Relaxed structures: Pnma Ni2Si(001) on P4/mbm Nb3Si2(111)

6 cells of Ni2Si(001) on 2 of Nb3Si2(111), with [010] along [01-1]; the film is strained by +3.6% and −0.7% in the plane and −0.9% along its normal. The learned potential PET-MAD placed the film on the substrate, for up to three pairs of terminations. DFT then relaxed up to 6 Å on each side of the interface, with the rest of the substrate held and the rest of the film rigid, and the same atoms of each slab alone.

The strained slab of Pnma Ni2Si(001) alone (96 Ni and 48 Si atoms), relaxed in r2SCAN+rVV10:
144
Lattice="7.5754 0 0 -3.2294 14.8026 0 0 0 25.92" pbc="T T F"
Ni 0.57 4.192 6.624
Ni 4.357 4.191 6.624
Ni 0.756 9.126 6.624
Ni 4.544 9.126 6.624
Ni -2.846 14.06 6.624
Ni 0.942 14.06 6.625
Si 0.441 1.848 6.843
Si 4.229 1.847 6.843
Si 0.627 6.782 6.843
Si 4.415 6.782 6.843
Si 0.813 11.716 6.843
Si 4.601 11.716 6.843
Ni 2.309 0.649 7.514
Ni 6.097 0.649 7.514
Ni 2.495 5.583 7.514
Ni 6.282 5.583 7.514
Ni -1.106 10.517 7.514
Ni 2.681 10.517 7.514
Ni 2.413 3.07 7.916
Ni 6.2 3.07 7.916
Ni -1.189 8.004 7.916
Ni 2.599 8.005 7.917
Ni -1.003 12.939 7.917
Ni 2.785 12.939 7.917
Si 0.528 4.316 8.78
Si 4.316 4.317 8.78
Si 0.715 9.252 8.779
Si 4.501 9.25 8.78
Si -2.887 14.186 8.779
Si 0.9 14.185 8.78
Ni 0.452 1.714 9.114
Ni 4.24 1.713 9.114
Ni 0.638 6.647 9.114
Ni 4.426 6.648 9.114
Ni 0.824 11.582 9.114
Ni 4.612 11.581 9.114
Ni 2.238 0.013 9.917
Ni 6.026 0.012 9.917
Ni 2.424 4.945 9.917
Ni 6.212 4.948 9.917
Ni -1.177 9.879 9.917
Ni 2.611 9.882 9.917
Si 2.349 2.325 10.245
Si 6.137 2.323 10.245
Si -1.252 7.26 10.244
Si 2.535 7.256 10.245
Si -1.066 12.191 10.245
Si 2.721 12.193 10.245
Ni 0.465 3.507 10.947
Ni 4.254 3.507 10.947
Ni 0.653 8.441 10.947
Ni 4.439 8.441 10.947
Ni 0.838 13.375 10.947
Ni 4.626 13.375 10.947
Ni 0.373 1.035 11.53
Ni 4.161 1.035 11.53
Ni 0.56 5.969 11.53
Ni 4.347 5.969 11.53
Ni 0.746 10.903 11.53
Ni 4.534 10.903 11.53
Si 2.434 4.787 12.199
Si 6.222 4.787 12.199
Si -1.167 9.721 12.199
Si 2.62 9.721 12.199
Si -0.981 14.655 12.199
Si 2.807 14.655 12.199
Ni 2.318 2.468 12.536
Ni 6.106 2.468 12.536
Ni -1.284 7.402 12.536
Ni 2.504 7.402 12.536
Ni -1.097 12.337 12.536
Ni 2.69 12.337 12.536
Ni 0.534 4.142 13.386
Ni 4.322 4.142 13.386
Ni 0.72 9.076 13.386
Ni 4.508 9.076 13.386
Ni -2.881 14.011 13.386
Ni 0.907 14.011 13.386
Si 0.419 1.824 13.721
Si 4.206 1.824 13.721
Si 0.605 6.758 13.721
Si 4.393 6.758 13.721
Si 0.791 11.692 13.721
Si 4.579 11.692 13.721
Ni 2.296 0.634 14.407
Ni 6.083 0.634 14.407
Ni 2.482 5.568 14.407
Ni 6.269 5.568 14.407
Ni -1.12 10.502 14.407
Ni 2.668 10.502 14.407
Ni 2.387 3.101 14.941
Ni 6.174 3.101 14.941
Ni -1.215 8.036 14.941
Ni 2.573 8.036 14.941
Ni -1.029 12.97 14.941
Ni 2.759 12.97 14.941
Si 0.504 4.267 15.687
Si 4.292 4.267 15.687
Si 0.69 9.201 15.687
Si 4.478 9.201 15.687
Si -2.911 14.135 15.687
Si 0.876 14.135 15.687
Ni 0.437 1.673 15.98
Ni 4.225 1.673 15.98
Ni 0.624 6.607 15.98
Ni 4.411 6.607 15.98
Ni 0.81 11.541 15.98
Ni 4.597 11.541 15.98
Ni 2.402 4.887 16.809
Ni 6.19 4.887 16.809
Ni -1.2 9.821 16.809
Ni 2.588 9.821 16.809
Ni -1.014 14.755 16.809
Ni 2.774 14.755 16.809
Si 2.33 2.305 17.12
Si 6.118 2.305 17.12
Si -1.271 7.239 17.12
Si 2.517 7.239 17.12
Si -1.085 12.173 17.12
Si 2.703 12.173 17.12
Ni 0.446 3.501 18.002
Ni 4.234 3.501 18.002
Ni 0.632 8.435 18.002
Ni 4.42 8.435 18.002
Ni 0.818 13.37 18.002
Ni 4.606 13.37 18.002
Ni 0.359 0.989 18.369
Ni 4.146 0.989 18.369
Ni 0.545 5.924 18.369
Ni 4.332 5.924 18.369
Ni 0.731 10.858 18.369
Ni 4.519 10.858 18.369
Si 2.408 4.724 19.081
Si 6.195 4.724 19.081
Si -1.194 9.658 19.081
Si 2.594 9.658 19.081
Si -1.008 14.592 19.081
Si 2.78 14.592 19.081
Ni 2.286 2.351 19.276
Ni 6.074 2.351 19.276
Ni -1.315 7.285 19.276
Ni 2.473 7.285 19.276
Ni -1.129 12.219 19.276
Ni 2.659 12.219 19.276
